Relaxed structures: Fm-3m NiSi2(110) on Pm-3m KMgF3(100)

3 cells of NiSi2(110) on 4 of KMgF3(100), with [001] along [011]; the film is strained by +3.9% and −2.0% in the plane and −0.6% along its normal. The learned potential PET-MAD placed the film on the substrate, for up to three pairs of terminations. DFT then relaxed up to 6 Å on each side of the interface, with the rest of the substrate held and the rest of the film rigid, and the same atoms of each slab alone.

The interface (60 F, 20 K, 20 Mg, 21 Ni and 42 Si atoms), relaxed in r2SCAN+rVV10:
163
Lattice="3.95 3.95 0 -7.9 7.9 0 0 0 46.08" pbc="T T F"
F 1.971 1.975 6.964
K -0.001 3.949 7.039
K 3.949 3.949 7.039
F -1.979 5.925 6.964
F 1.971 5.925 6.964
K -3.951 7.899 7.039
K -0.001 7.899 7.039
F -1.979 9.875 6.964
Mg 1.972 1.975 8.943
Mg -1.978 5.925 8.943
Mg 1.972 5.925 8.943
Mg -1.978 9.875 8.943
F -0.002 1.975 8.958
F -1.976 3.95 8.959
F 1.974 3.95 8.959
F -3.952 5.925 8.958
F -0.002 5.925 8.958
F -5.926 7.9 8.959
F -1.976 7.9 8.959
F -3.952 9.875 8.958
F 1.973 1.975 10.936
K -0.003 3.946 10.947
K 3.947 3.946 10.947
F -1.977 5.925 10.936
F 1.973 5.925 10.936
K -3.953 7.896 10.947
K -0.003 7.896 10.947
F -1.977 9.875 10.936
Mg -1.975 1.975 12.922
F 0 1.975 12.922
Mg 1.975 1.975 12.922
F -1.975 3.95 12.922
F 1.975 3.95 12.922
Mg -5.925 5.925 12.922
F -3.95 5.925 12.922
Mg -1.975 5.925 12.922
F 0 5.925 12.922
F -5.925 7.9 12.922
F -1.975 7.9 12.922
F -3.95 9.875 12.922
K 0 0 14.897
F -1.975 1.975 14.897
F 1.975 1.975 14.897
K -3.95 3.95 14.897
K 0 3.95 14.897
F -5.925 5.925 14.897
F -1.975 5.925 14.897
K -3.95 7.9 14.897
Mg -1.975 1.975 16.872
F 0 1.975 16.872
Mg 1.975 1.975 16.872
F -1.975 3.95 16.872
F 1.975 3.95 16.872
Mg -5.925 5.925 16.872
F -3.95 5.925 16.872
Mg -1.975 5.925 16.872
F 0 5.925 16.872
F -5.925 7.9 16.872
F -1.975 7.9 16.872
F -3.95 9.875 16.872
K 0 0 18.847
F -1.975 1.975 18.847
F 1.975 1.975 18.847
K -3.95 3.95 18.847
K 0 3.95 18.847
F -5.925 5.925 18.847
F -1.975 5.925 18.847
K -3.95 7.9 18.847
Mg -1.975 1.976 20.815
F 0.002 1.974 20.825
F 1.977 3.947 20.837
F -1.978 3.953 20.826
Mg -5.922 5.927 20.83
F -3.953 5.927 20.83
Mg -1.98 5.926 20.825
F -0.005 5.926 20.839
F -5.923 7.898 20.83
Mg -5.924 9.871 20.823
F -3.945 9.873 20.849
F -1.976 7.904 20.85
F -1.966 1.988 22.779
K -0.002 3.951 22.834
F -2.019 5.922 22.812
F -5.892 5.953 22.833
F -5.927 9.837 22.805
K -3.949 11.847 22.849
K -3.948 7.903 22.868
K -0.005 7.899 22.854
Mg 1.969 1.985 24.748
Mg 1.972 5.923 24.711
F -0.008 1.98 24.805
F -1.97 3.942 24.816
F 1.973 3.957 24.754
Mg -1.967 5.921 24.758
F 0.007 5.925 24.76
F -1.981 7.89 24.816
F -3.963 9.874 24.809
Mg -1.988 9.866 24.784
F -5.946 7.905 24.948
F -3.95 5.904 24.976
Si 1.202 2.626 27.797
Si 3.007 4.434 27.765
Si -1.429 5.258 27.803
Ni -3.822 5.519 27.814
Si 0.377 7.062 27.762
Si -4.046 7.912 27.77
Ni -6.437 8.135 27.825
Si -2.263 9.695 27.818
Ni -1.197 2.861 27.882
Si -0.198 3.859 29.649
Si -2.846 6.482 29.633
Si -0.834 8.488 29.631
Si -5.473 9.113 29.638
Si -3.47 11.121 29.635
Si 1.78 5.837 29.666
Ni 2.116 3.531 29.795
Ni -0.526 6.174 29.794
Ni -3.156 8.798 29.799
Si 1.129 2.547 31.598
Ni -1.178 2.88 31.573
Si 3.095 4.522 31.596
Si -1.51 5.187 31.597
Ni -3.815 5.51 31.567
Si 0.464 7.153 31.595
Si -4.141 7.816 31.598
Ni -6.448 8.142 31.568
Si -2.171 9.786 31.596
Ni 2.111 3.536 33.46
Si -0.201 3.857 33.461
Si 1.79 5.848 33.461
Ni -0.522 6.169 33.46
Si -2.834 6.49 33.461
Si -0.844 8.481 33.461
Ni -3.155 8.803 33.46
Si -5.467 9.123 33.461
Si -3.477 11.115 33.461
Si 1.118 2.541 35.325
Ni -1.18 2.877 35.331
Si 3.105 4.528 35.325
Si -1.515 5.174 35.325
Ni -3.813 5.511 35.331
Si 0.471 7.162 35.325
Si -4.149 7.808 35.325
Ni -6.447 8.144 35.331
Si -2.162 9.795 35.325
Ni 2.111 3.535 37.102
Ni -0.522 6.168 37.102
Ni -3.156 8.802 37.102
Si -0.194 3.862 37.262
Si 1.782 5.839 37.26
Si -2.827 6.496 37.262
Si -0.851 8.473 37.26
Si -5.46 9.129 37.262
Si -3.484 11.106 37.26
Ni -1.183 2.877 39.026
Ni -3.817 5.51 39.026
Ni -6.45 8.143 39.026
Si 1.204 2.627 39.138
Si 3.016 4.437 39.14
Si -1.429 5.26 39.138
Si 0.383 7.07 39.14
Si -4.062 7.893 39.138
Si -2.25 9.704 39.14

The strained slab of Fm-3m NiSi2(110) alone (21 Ni and 42 Si atoms), relaxed in r2SCAN+rVV10:
63
Lattice="3.95 3.95 0 -7.9 7.9 0 0 0 25.6" pbc="T T F"
Si 1.205 2.631 7.119
Si 3.006 4.434 7.119
Si -1.428 5.265 7.119
Si 0.374 7.067 7.119
Si -4.063 7.898 7.119
Si -2.259 9.699 7.119
Ni -1.186 2.875 7.219
Ni -3.819 5.508 7.219
Ni -6.454 8.14 7.219
Si -0.203 3.857 8.995
Si 1.782 5.842 8.995
Si -2.836 6.49 8.995
Si -0.851 8.475 8.995
Si -5.47 9.123 8.995
Si -3.485 11.108 8.995
Ni 2.106 3.533 9.139
Ni -0.527 6.166 9.139
Ni -3.161 8.799 9.139
Si 1.12 2.546 10.939
Ni -1.185 2.874 10.916
Si 3.093 4.519 10.939
Si -1.514 5.179 10.939
Ni -3.818 5.508 10.916
Si 0.46 7.153 10.939
Si -4.147 7.813 10.939
Ni -6.452 8.141 10.916
Si -2.174 9.786 10.939
Ni 2.106 3.533 12.803
Si -0.206 3.854 12.804
Si 1.785 5.845 12.803
Ni -0.527 6.166 12.803
Si -2.839 6.487 12.804
Si -0.849 8.478 12.803
Ni -3.16 8.8 12.803
Si -5.472 9.12 12.804
Si -3.482 11.112 12.803
Si 1.113 2.538 14.668
Ni -1.185 2.874 14.674
Si 3.1 4.525 14.668
Si -1.52 5.171 14.668
Ni -3.818 5.508 14.674
Si 0.466 7.159 14.668
Si -4.154 7.804 14.668
Ni -6.452 8.141 14.674
Si -2.167 9.792 14.668
Ni 2.106 3.532 16.444
Ni -0.528 6.165 16.444
Ni -3.161 8.799 16.444
Si -0.199 3.859 16.605
Si 1.777 5.836 16.603
Si -2.832 6.493 16.605
Si -0.856 8.47 16.603
Si -5.465 9.126 16.605
Si -3.489 11.103 16.603
Ni -1.188 2.873 18.368
Ni -3.822 5.507 18.368
Ni -6.455 8.14 18.368
Si 1.199 2.624 18.48
Si 3.011 4.434 18.483
Si -1.434 5.257 18.48
Si 0.378 7.067 18.483
Si -4.068 7.89 18.48
Si -2.255 9.701 18.483

The interface (60 F, 20 K, 20 Mg, 21 Ni and 42 Si atoms), relaxed in r2SCAN+rVV10:
163
Lattice="3.95 3.95 0 -7.9 7.9 0 0 0 46.08" pbc="T T F"
F -0.003 1.976 6.842
F -1.984 3.95 6.842
F 1.966 3.95 6.842
F -3.953 5.926 6.842
F -0.003 5.926 6.842
F -5.934 7.899 6.842
F -1.984 7.899 6.842
F -3.953 9.876 6.842
Mg 1.971 1.976 6.951
Mg -1.979 5.926 6.951
Mg 1.971 5.926 6.951
Mg -1.979 9.876 6.951
K -0.003 3.949 8.836
K 3.947 3.949 8.836
K -3.953 7.899 8.836
K -0.003 7.899 8.836
F 1.974 1.975 8.89
F -1.976 5.925 8.89
F 1.974 5.925 8.89
F -1.976 9.875 8.89
Mg -1.974 1.976 10.871
F -0.002 1.975 10.863
Mg 1.976 1.976 10.871
F -1.979 3.951 10.864
F 1.971 3.95 10.864
Mg -5.924 5.926 10.871
F -3.952 5.925 10.863
Mg -1.974 5.926 10.871
F -0.002 5.925 10.863
F -5.929 7.901 10.864
F -1.979 7.901 10.864
F -3.952 9.875 10.863
K 0 0 12.852
F -1.975 1.975 12.852
F 1.975 1.975 12.852
K -3.95 3.95 12.852
K 0 3.95 12.852
F -5.925 5.925 12.852
F -1.975 5.925 12.852
K -3.95 7.9 12.852
Mg -1.975 1.975 14.827
F 0 1.975 14.827
Mg 1.975 1.975 14.827
F -1.975 3.95 14.827
F 1.975 3.95 14.827
Mg -5.925 5.925 14.827
F -3.95 5.925 14.827
Mg -1.975 5.925 14.827
F 0 5.925 14.827
F -5.925 7.9 14.827
F -1.975 7.9 14.827
F -3.95 9.875 14.827
K 0 0 16.802
F -1.975 1.975 16.802
F 1.975 1.975 16.802
K -3.95 3.95 16.802
K 0 3.95 16.802
F -5.925 5.925 16.802
F -1.975 5.925 16.802
K -3.95 7.9 16.802
Mg -1.975 1.975 18.777
F 0 1.975 18.777
Mg 1.975 1.975 18.777
F -1.975 3.95 18.777
F 1.975 3.95 18.777
Mg -5.925 5.925 18.777
F -3.95 5.925 18.777
Mg -1.975 5.925 18.777
F 0 5.925 18.777
F -5.925 7.9 18.777
F -1.975 7.9 18.777
F -3.95 9.875 18.777
K -3.947 3.95 20.744
K -3.953 7.906 20.748
K 0.001 0.002 20.759
F -1.963 1.967 20.767
F 1.975 1.977 20.775
K 0.006 3.946 20.752
F -5.932 5.936 20.763
F -1.972 5.925 20.756
F -1.969 3.952 22.719
F -3.948 5.93 22.713
Mg -1.972 5.927 22.741
F 0.004 5.925 22.718
F -1.974 7.903 22.712
Mg -1.969 1.974 22.762
F 0.01 1.976 22.762
F 1.981 3.947 22.759
Mg -5.925 5.93 22.753
F -5.923 7.907 22.754
Mg -5.92 9.878 22.784
F -3.951 9.88 22.751
K -3.949 3.958 24.596
K -0.012 3.97 24.632
K -3.929 7.888 24.617
F -1.985 1.989 24.728
F -5.91 5.913 24.721
F -1.976 5.934 24.717
K -7.887 7.901 24.693
F -5.907 9.873 24.8
Si -0.236 2.176 27.882
Si 1.925 4.338 27.878
Si -2.842 4.814 27.9
Si -0.714 6.942 27.909
Si -5.489 7.426 27.879
Si -3.323 9.591 27.872
Ni -5.73 9.833 27.898
Ni -0.459 4.56 28.007
Ni -3.1 7.202 27.994
Si -6.694 8.867 29.725
Si -4.765 10.795 29.725
Si -1.448 3.574 29.775
Si 0.528 5.55 29.775
Si -4.084 6.215 29.768
Si -2.114 8.186 29.768
Ni -1.113 1.264 29.901
Ni -3.755 3.907 29.915
Ni -6.396 6.547 29.899
Si -0.132 2.254 31.704
Si 1.848 4.233 31.704
Ni -0.459 4.561 31.687
Si -2.763 4.898 31.709
Si -0.796 6.865 31.709
Ni -3.1 7.202 31.684
Si -5.407 7.526 31.703
Si -3.425 9.509 31.703
Ni -5.729 9.83 31.673
Ni -1.121 1.273 33.568
Si -1.443 3.585 33.569
Ni -3.755 3.906 33.568
Si 0.517 5.543 33.57
Si -4.076 6.218 33.569
Ni -6.388 6.539 33.568
Si -2.116 8.177 33.57
Si -6.709 8.851 33.569
Si -4.75 10.81 33.57
Si -0.128 2.265 35.434
Si 1.836 4.228 35.434
Ni -0.463 4.564 35.44
Si -2.761 4.898 35.434
Si -0.798 6.861 35.434
Ni -3.096 7.197 35.44
Si -5.394 7.532 35.434
Si -3.431 9.494 35.434
Ni -5.729 9.831 35.44
Ni -1.121 1.272 37.21
Ni -3.755 3.905 37.21
Ni -6.388 6.538 37.21
Si -1.45 3.576 37.368
Si 0.524 5.549 37.37
Si -4.083 6.209 37.368
Si -2.109 8.182 37.37
Si -6.717 8.842 37.368
Si -4.743 10.816 37.37
Ni -0.466 4.563 39.134
Ni -3.099 7.197 39.134
Ni -5.733 9.83 39.134
Si -0.216 2.174 39.249
Si 1.922 4.313 39.246
Si -2.849 4.807 39.249
Si -0.712 6.947 39.246
Si -5.483 7.44 39.249
Si -3.345 9.58 39.246
